Relaxed structures from a DFT study of HMe-amd adsorbed on Si-terminated CoSi2(111)

They can include metastable forms and reference structures, such as a clean host or a free molecule. Learned potentials proposed many of the starting structures, and made any amorphous part.

A slab (C4Co36H10N2Si72), relaxed in rev-vdW-DF2 with the first 54 atoms held:
124
Lattice="11.3475 0 0 -5.6737 9.8272 0 0 0 30" pbc="T T F"
Si 0 2.184 6
Si 3.783 2.184 6
Si 7.565 2.184 6
Si -1.891 5.46 6
Si 1.891 5.46 6
Si 5.674 5.46 6
Si -3.782 8.735 6
Si 0 8.735 6
Si 3.783 8.735 6
Co 1.891 1.092 6.772
Co 5.674 1.092 6.772
Co 9.456 1.092 6.772
Co 0 4.368 6.772
Co 3.783 4.368 6.772
Co 7.565 4.368 6.772
Co -1.891 7.643 6.772
Co 1.891 7.643 6.772
Co 5.674 7.643 6.772
Si 0 0 7.544
Si 3.783 0 7.544
Si 7.565 0 7.544
Si -1.891 3.276 7.544
Si 1.891 3.276 7.544
Si 5.674 3.276 7.544
Si -3.783 6.552 7.544
Si 0 6.552 7.544
Si 3.783 6.552 7.544
Si 1.891 1.092 9.088
Si 5.674 1.092 9.088
Si 9.456 1.092 9.088
Si 0 4.368 9.088
Si 3.783 4.368 9.088
Si 7.565 4.368 9.088
Si -1.891 7.643 9.088
Si 1.891 7.643 9.088
Si 5.674 7.643 9.088
Co 0 0 9.861
Co 3.783 0 9.861
Co 7.565 0 9.861
Co -1.891 3.276 9.861
Co 1.891 3.276 9.861
Co 5.674 3.276 9.861
Co -3.783 6.552 9.861
Co 0 6.552 9.861
Co 3.783 6.552 9.861
Si 0 2.184 10.633
Si 3.783 2.184 10.633
Si 7.565 2.184 10.633
Si -1.891 5.46 10.633
Si 1.891 5.46 10.633
Si 5.674 5.46 10.633
Si -3.782 8.735 10.633
Si 0 8.735 10.633
Si 3.783 8.735 10.633
Si -1.858 3.253 12.194
Si 1.927 3.255 12.191
Si 5.709 3.254 12.193
Si -3.749 6.533 12.194
Si 0.035 6.534 12.193
Si 3.816 6.534 12.193
Si -5.642 9.809 12.193
Si -1.856 9.809 12.193
Si 1.923 9.808 12.183
Co 0.034 2.166 12.936
Co 3.814 2.166 12.937
Co 7.595 2.164 12.945
Co -1.86 5.442 12.939
Co 1.923 5.44 12.929
Co 5.704 5.442 12.938
Co -3.753 8.72 12.94
Co 0.029 8.718 12.943
Co 3.813 8.718 12.941
Si 1.918 1.079 13.715
Si 5.703 1.075 13.713
Si 9.479 1.076 13.706
Si 0.028 4.352 13.709
Si 3.806 4.352 13.71
Si 7.59 4.351 13.707
Si -1.867 7.63 13.709
Si 1.917 7.633 13.704
Si 5.698 7.63 13.71
Si 0.029 2.166 15.249
Si 1.918 5.45 15.24
Si 3.811 2.164 15.252
Si 7.591 2.161 15.274
Si -1.868 5.443 15.253
Si 5.703 5.445 15.251
Si -3.758 8.725 15.259
Si 0.026 8.729 15.269
Si 3.803 8.729 15.27
Co 1.918 1.082 16.022
Co 5.711 1.073 16.014
Co 9.473 1.078 16.001
Co 0.034 4.354 16.014
Co 3.799 4.354 16.013
Co 7.588 4.357 16.008
Co -1.874 7.629 16.01
Co 1.913 7.644 16.008
Co 5.7 7.632 16.012
Si 0.011 6.538 16.646
Si 3.808 6.537 16.644
Si -1.86 3.271 16.66
Si 1.911 3.263 16.694
Si 5.682 3.269 16.669
Si -3.766 6.54 16.694
Si -5.659 9.824 16.687
Si -1.866 9.821 16.69
Si 1.91 9.805 16.855
H 1.745 7.562 18.303
H 7.503 2.208 18.42
N 7.678 0.146 18.751
C 7.744 1.526 19.244
N 1.947 7.729 19.312
H 2.014 5.675 19.459
H 8.75 1.783 19.61
C 2.138 8.999 19.655
H 7.002 1.697 20.039
C 2.204 6.542 20.107
H 3.249 6.488 20.448
H 1.53 6.478 20.974
H 9.098 0.088 21.105
C 2.499 9.321 21.075
H 7.384 0.098 21.546
H 2.642 8.414 21.668

A slab (C4Co36H10N2Si72), relaxed in rev-vdW-DF2 with the first 54 atoms held:
124
Lattice="11.3475 0 0 -5.6737 9.8272 0 0 0 30" pbc="T T F"
Si 0 2.184 6
Si 3.783 2.184 6
Si 7.565 2.184 6
Si -1.891 5.46 6
Si 1.891 5.46 6
Si 5.674 5.46 6
Si -3.782 8.735 6
Si 0 8.735 6
Si 3.783 8.735 6
Co 1.891 1.092 6.772
Co 5.674 1.092 6.772
Co 9.456 1.092 6.772
Co 0 4.368 6.772
Co 3.783 4.368 6.772
Co 7.565 4.368 6.772
Co -1.891 7.643 6.772
Co 1.891 7.643 6.772
Co 5.674 7.643 6.772
Si 0 0 7.544
Si 3.783 0 7.544
Si 7.565 0 7.544
Si -1.891 3.276 7.544
Si 1.891 3.276 7.544
Si 5.674 3.276 7.544
Si -3.783 6.552 7.544
Si 0 6.552 7.544
Si 3.783 6.552 7.544
Si 1.891 1.092 9.088
Si 5.674 1.092 9.088
Si 9.456 1.092 9.088
Si 0 4.368 9.088
Si 3.783 4.368 9.088
Si 7.565 4.368 9.088
Si -1.891 7.643 9.088
Si 1.891 7.643 9.088
Si 5.674 7.643 9.088
Co 0 0 9.861
Co 3.783 0 9.861
Co 7.565 0 9.861
Co -1.891 3.276 9.861
Co 1.891 3.276 9.861
Co 5.674 3.276 9.861
Co -3.783 6.552 9.861
Co 0 6.552 9.861
Co 3.783 6.552 9.861
Si 0 2.184 10.633
Si 3.783 2.184 10.633
Si 7.565 2.184 10.633
Si -1.891 5.46 10.633
Si 1.891 5.46 10.633
Si 5.674 5.46 10.633
Si -3.782 8.735 10.633
Si 0 8.735 10.633
Si 3.783 8.735 10.633
Si -1.86 3.256 12.194
Si 1.924 3.255 12.194
Si 5.71 3.258 12.194
Si -3.749 6.532 12.183
Si 0.031 6.532 12.193
Si 3.819 6.532 12.193
Si -5.639 9.805 12.193
Si -1.859 9.805 12.193
Si 1.926 9.809 12.191
Co 0.029 2.164 12.94
Co 3.813 2.166 12.939
Co 7.596 2.165 12.937
Co -1.861 5.441 12.941
Co 1.921 5.443 12.938
Co 5.706 5.442 12.945
Co -3.752 8.717 12.943
Co 0.033 8.719 12.93
Co 3.812 8.719 12.935
Si 1.915 1.075 13.71
Si 5.7 1.076 13.71
Si 9.48 1.077 13.715
Si 0.024 4.352 13.708
Si 3.81 4.354 13.707
Si 7.591 4.357 13.712
Si -1.869 7.626 13.704
Si 1.916 7.631 13.708
Si 5.702 7.627 13.707
Si 0.021 8.717 15.24
Si 3.81 8.724 15.249
Si 0.022 2.166 15.259
Si 3.808 2.171 15.253
Si 7.593 2.173 15.252
Si -1.873 5.441 15.267
Si 1.919 5.441 15.251
Si 5.706 5.449 15.274
Si -3.763 8.711 15.272
Co 1.912 1.08 16.013
Co 5.702 1.07 16.016
Co 9.477 1.077 16.022
Co 0.025 4.349 16.009
Co 3.804 4.351 16.008
Co 7.587 4.368 16.012
Co -1.879 7.62 16.008
Co 1.911 7.637 16.012
Co 5.702 7.623 16.002
Si 0.026 6.536 16.646
Si -1.874 9.823 16.644
Si -1.881 3.267 16.687
Si 1.911 3.265 16.693
Si 5.695 3.253 16.667
Si 3.79 6.547 16.662
Si -5.659 9.809 16.69
Si 1.912 9.817 16.694
Si -3.754 6.546 16.855
H -1.736 7.538 18.304
H 5.708 5.349 18.417
N 7.401 6.539 18.75
C 6.179 5.894 19.243
N -1.982 7.626 19.313
H -0.246 8.724 19.463
H 5.451 6.63 19.619
C -3.173 7.144 19.656
H 6.409 5.161 20.031
C -1.088 8.446 20.11
H -1.572 9.374 20.455
H -0.691 7.895 20.976
C -3.631 7.286 21.077
H 6.734 7.777 21.111
H 7.601 6.297 21.544
H -2.924 7.87 21.671

A slab (C4Co36H10N2Si72), relaxed in rev-vdW-DF2 with the first 54 atoms held:
124
Lattice="11.3475 0 0 -5.6737 9.8272 0 0 0 30" pbc="T T F"
Si 0 2.184 6
Si 3.783 2.184 6
Si 7.565 2.184 6
Si -1.891 5.46 6
Si 1.891 5.46 6
Si 5.674 5.46 6
Si -3.782 8.735 6
Si 0 8.735 6
Si 3.783 8.735 6
Co 1.891 1.092 6.772
Co 5.674 1.092 6.772
Co 9.456 1.092 6.772
Co 0 4.368 6.772
Co 3.783 4.368 6.772
Co 7.565 4.368 6.772
Co -1.891 7.643 6.772
Co 1.891 7.643 6.772
Co 5.674 7.643 6.772
Si 0 0 7.544
Si 3.783 0 7.544
Si 7.565 0 7.544
Si -1.891 3.276 7.544
Si 1.891 3.276 7.544
Si 5.674 3.276 7.544
Si -3.783 6.552 7.544
Si 0 6.552 7.544
Si 3.783 6.552 7.544
Si 1.891 1.092 9.088
Si 5.674 1.092 9.088
Si 9.456 1.092 9.088
Si 0 4.368 9.088
Si 3.783 4.368 9.088
Si 7.565 4.368 9.088
Si -1.891 7.643 9.088
Si 1.891 7.643 9.088
Si 5.674 7.643 9.088
Co 0 0 9.861
Co 3.783 0 9.861
Co 7.565 0 9.861
Co -1.891 3.276 9.861
Co 1.891 3.276 9.861
Co 5.674 3.276 9.861
Co -3.783 6.552 9.861
Co 0 6.552 9.861
Co 3.783 6.552 9.861
Si 0 2.184 10.633
Si 3.783 2.184 10.633
Si 7.565 2.184 10.633
Si -1.891 5.46 10.633
Si 1.891 5.46 10.633
Si 5.674 5.46 10.633
Si -3.782 8.735 10.633
Si 0 8.735 10.633
Si 3.783 8.735 10.633
Si -1.868 3.258 12.184
Si 1.916 3.259 12.188
Si 5.708 3.261 12.196
Si -3.76 6.527 12.186
Si 0.015 6.526 12.192
Si 3.815 6.534 12.191
Si -5.647 9.809 12.189
Si -1.863 9.806 12.187
Si 1.929 9.82 12.193
Co 0.024 2.166 12.94
Co 3.803 2.163 12.931
Co 1.914 5.445 12.936
Co 5.698 5.444 12.947
Co -3.761 8.718 12.939
Co 0.035 8.721 12.928
Co 3.814 8.721 12.936
Co 7.595 2.175 12.954
Co -1.883 5.433 12.964
Si 1.908 1.077 13.701
Si 5.698 1.081 13.697
Si 9.479 1.085 13.709
Si 0.013 4.351 13.685
Si 3.802 4.353 13.696
Si -1.87 7.627 13.67
Si 1.919 7.633 13.697
Si 5.701 7.628 13.718
Si 7.575 4.354 13.761
Si 3.777 2.155 15.232
Si 1.911 5.455 15.244
Si 0.042 8.727 15.237
Si 3.821 8.726 15.247
Si 0.036 2.162 15.258
Si 7.603 2.19 15.281
Si -1.91 5.421 15.29
Si 5.68 5.455 15.263
Si -3.763 8.745 15.251
Co -1.859 7.646 15.941
Co 1.911 1.079 16.017
Co 5.695 1.074 15.998
Co 9.489 1.089 16.009
Co 0.017 4.351 15.968
Co 3.783 4.359 16
Co 1.93 7.64 16
Co 5.708 7.629 16.034
Co 7.517 4.358 16.149
Si 5.611 3.225 16.572
Si 0.031 6.556 16.626
Si 1.899 3.273 16.685
Si 3.798 6.548 16.686
Si -3.751 6.588 16.677
Si -5.661 9.813 16.704
Si -1.869 9.811 16.676
Si 1.916 9.819 16.669
Si -1.864 3.26 16.761
C 7.823 4.484 18.221
N 9.037 3.744 18.38
N -3.238 6.05 18.435
H -2.209 6.136 18.406
H 5.796 4.638 19.041
H 6.524 3.012 19.093
C 6.734 4.086 19.208
H -0.723 2.981 19.486
H -3.393 7.841 19.51
C -3.75 6.804 19.602
H 6.502 6.812 19.583
C -1.676 3.501 19.664
H -1.443 4.443 20.196
H 9.055 2.869 20.327
H 7.045 4.247 20.256
H -3.39 6.374 20.545

A slab (C4Co36H10N2Si72), relaxed in rev-vdW-DF2 with the first 54 atoms held:
124
Lattice="11.3475 0 0 -5.6737 9.8272 0 0 0 30" pbc="T T F"
Si 0 2.184 6
Si 3.783 2.184 6
Si 7.565 2.184 6
Si -1.891 5.46 6
Si 1.891 5.46 6
Si 5.674 5.46 6
Si -3.782 8.735 6
Si 0 8.735 6
Si 3.783 8.735 6
Co 1.891 1.092 6.772
Co 5.674 1.092 6.772
Co 9.456 1.092 6.772
Co 0 4.368 6.772
Co 3.783 4.368 6.772
Co 7.565 4.368 6.772
Co -1.891 7.643 6.772
Co 1.891 7.643 6.772
Co 5.674 7.643 6.772
Si 0 0 7.544
Si 3.783 0 7.544
Si 7.565 0 7.544
Si -1.891 3.276 7.544
Si 1.891 3.276 7.544
Si 5.674 3.276 7.544
Si -3.783 6.552 7.544
Si 0 6.552 7.544
Si 3.783 6.552 7.544
Si 1.891 1.092 9.088
Si 5.674 1.092 9.088
Si 9.456 1.092 9.088
Si 0 4.368 9.088
Si 3.783 4.368 9.088
Si 7.565 4.368 9.088
Si -1.891 7.643 9.088
Si 1.891 7.643 9.088
Si 5.674 7.643 9.088
Co 0 0 9.861
Co 3.783 0 9.861
Co 7.565 0 9.861
Co -1.891 3.276 9.861
Co 1.891 3.276 9.861
Co 5.674 3.276 9.861
Co -3.783 6.552 9.861
Co 0 6.552 9.861
Co 3.783 6.552 9.861
Si 0 2.184 10.633
Si 3.783 2.184 10.633
Si 7.565 2.184 10.633
Si -1.891 5.46 10.633
Si 1.891 5.46 10.633
Si 5.674 5.46 10.633
Si -3.782 8.735 10.633
Si 0 8.735 10.633
Si 3.783 8.735 10.633
Si 5.69 3.248 12.193
Si -1.853 3.259 12.192
Si 1.915 3.252 12.184
Si -3.745 6.539 12.192
Si 0.028 6.532 12.188
Si 3.813 6.53 12.187
Si -5.639 9.813 12.197
Si -1.869 9.81 12.187
Si 1.917 9.81 12.189
Co 7.593 2.171 12.931
Co -1.858 5.444 12.939
Co 1.916 5.443 12.941
Co 5.708 5.442 12.93
Co -3.753 8.72 12.947
Co 0.023 8.717 12.935
Co 3.804 8.715 12.93
Co 0.028 2.167 12.954
Co 3.791 2.157 12.969
Si 5.689 1.078 13.685
Si 9.478 1.079 13.698
Si 0.03 4.353 13.71
Si 3.803 4.352 13.67
Si 7.594 4.356 13.699
Si -1.867 7.636 13.712
Si 1.907 7.629 13.699
Si 5.696 7.631 13.697
Si 1.903 1.071 13.758
Si 7.586 2.183 15.241
Si 5.718 5.451 15.237
Si 0.037 8.717 15.248
Si 3.777 8.706 15.229
Si 0.026 2.183 15.278
Si 3.751 2.156 15.299
Si -1.853 5.459 15.251
Si 1.914 5.47 15.259
Si -3.753 8.721 15.265
Co 3.815 4.378 15.94
Co 5.689 1.088 15.97
Co 9.459 1.084 16
Co 0.042 4.359 16.015
Co 7.605 4.368 16.004
Co 1.909 7.641 16.014
Co 5.693 7.62 16.002
Co -1.862 7.653 16.023
Co 1.842 1.034 16.144
Si 5.703 3.279 16.62
Si 5.604 9.768 16.573
Si 3.836 0.005 16.695
Si 7.565 0.006 16.679
Si -1.871 3.276 16.676
Si 1.948 3.287 16.731
Si -3.756 6.545 16.682
Si 0.011 6.546 16.698
Si 3.799 6.543 16.68
C 2.01 1.274 18.227
N 2.245 2.681 18.352
N 3.328 0.4 18.506
H -2.685 9.324 18.867
H 0.025 1.286 19.104
H 4.605 1.954 19.108
H -4.878 9.51 19.134
C 0.985 0.764 19.24
H 5.223 0.311 19.43
C 4.328 0.949 19.449
H 2.385 4.474 19.39
C 2.087 3.434 19.592
H 1.044 3.446 19.957
H 1.322 0.951 20.276
H 2.734 3.052 20.397
H 3.917 0.992 20.468

A slab (C4Co36H10N2Si72), relaxed in rev-vdW-DF2 with the first 54 atoms held:
124
Lattice="11.3475 0 0 -5.6737 9.8272 0 0 0 30" pbc="T T F"
Si 0 2.184 6
Si 3.783 2.184 6
Si 7.565 2.184 6
Si -1.891 5.46 6
Si 1.891 5.46 6
Si 5.674 5.46 6
Si -3.782 8.735 6
Si 0 8.735 6
Si 3.783 8.735 6
Co 1.891 1.092 6.772
Co 5.674 1.092 6.772
Co 9.456 1.092 6.772
Co 0 4.368 6.772
Co 3.783 4.368 6.772
Co 7.565 4.368 6.772
Co -1.891 7.643 6.772
Co 1.891 7.643 6.772
Co 5.674 7.643 6.772
Si 0 0 7.544
Si 3.783 0 7.544
Si 7.565 0 7.544
Si -1.891 3.276 7.544
Si 1.891 3.276 7.544
Si 5.674 3.276 7.544
Si -3.783 6.552 7.544
Si 0 6.552 7.544
Si 3.783 6.552 7.544
Si 1.891 1.092 9.088
Si 5.674 1.092 9.088
Si 9.456 1.092 9.088
Si 0 4.368 9.088
Si 3.783 4.368 9.088
Si 7.565 4.368 9.088
Si -1.891 7.643 9.088
Si 1.891 7.643 9.088
Si 5.674 7.643 9.088
Co 0 0 9.861
Co 3.783 0 9.861
Co 7.565 0 9.861
Co -1.891 3.276 9.861
Co 1.891 3.276 9.861
Co 5.674 3.276 9.861
Co -3.783 6.552 9.861
Co 0 6.552 9.861
Co 3.783 6.552 9.861
Si 0 2.184 10.633
Si 3.783 2.184 10.633
Si 7.565 2.184 10.633
Si -1.891 5.46 10.633
Si 1.891 5.46 10.633
Si 5.674 5.46 10.633
Si -3.782 8.735 10.633
Si 0 8.735 10.633
Si 3.783 8.735 10.633
Si -1.859 3.255 12.191
Si 1.927 3.254 12.192
Si 5.708 3.253 12.194
Si -3.747 6.532 12.194
Si 0.031 6.533 12.194
Si 3.817 6.531 12.194
Si -5.637 9.806 12.192
Si -1.859 9.808 12.184
Si 1.922 9.808 12.193
Co 0.03 2.165 12.929
Co 3.815 2.166 12.943
Co 7.596 2.165 12.938
Co -1.862 5.438 12.936
Co 1.921 5.44 12.938
Co 5.706 5.441 12.941
Co -3.751 8.716 12.943
Co 0.029 8.719 12.944
Co 3.813 8.717 12.938
Si 1.921 1.074 13.704
Si 5.695 1.074 13.713
Si 9.482 1.078 13.71
Si 0.024 4.349 13.708
Si 3.809 4.352 13.709
Si 7.591 4.351 13.716
Si -1.866 7.631 13.706
Si 1.915 7.629 13.706
Si 5.701 7.628 13.711
Si 0.032 2.164 15.24
Si -1.869 5.441 15.249
Si 3.814 2.163 15.269
Si 7.586 2.167 15.253
Si 1.919 5.447 15.25
Si 5.705 5.441 15.262
Si -3.746 8.72 15.272
Si 0.019 8.722 15.272
Si 3.806 8.716 15.25
Co 1.929 1.071 16.009
Co 5.686 1.067 16.014
Co 9.485 1.083 16.014
Co 0.021 4.343 16.012
Co 7.592 4.348 16.024
Co 3.81 4.358 16.011
Co -1.864 7.634 16.001
Co 1.918 7.628 16.008
Co 5.697 7.624 16.013
Si 1.913 3.271 16.648
Si -5.66 9.809 16.646
Si -1.873 3.263 16.694
Si 5.692 3.255 16.688
Si -3.756 6.54 16.687
Si 0.018 6.524 16.659
Si 3.801 6.541 16.694
Si 1.92 9.824 16.667
Si -1.882 9.82 16.856
H 1.931 1.251 18.308
H 0.098 8.781 18.421
N -1.781 9.649 18.752
C -0.616 8.906 19.243
N 1.976 0.989 19.317
H 0.168 1.964 19.471
H -0.894 7.902 19.603
C 2.983 0.191 19.658
H -0.102 9.46 20.043
C 0.824 1.363 20.116
H 0.252 0.486 20.457
H 1.11 1.976 20.984
H -2.518 8.448 21.106
C -2.59 9.544 21.077
H 3.993 0.115 21.551
H 2.219 0.03 21.667
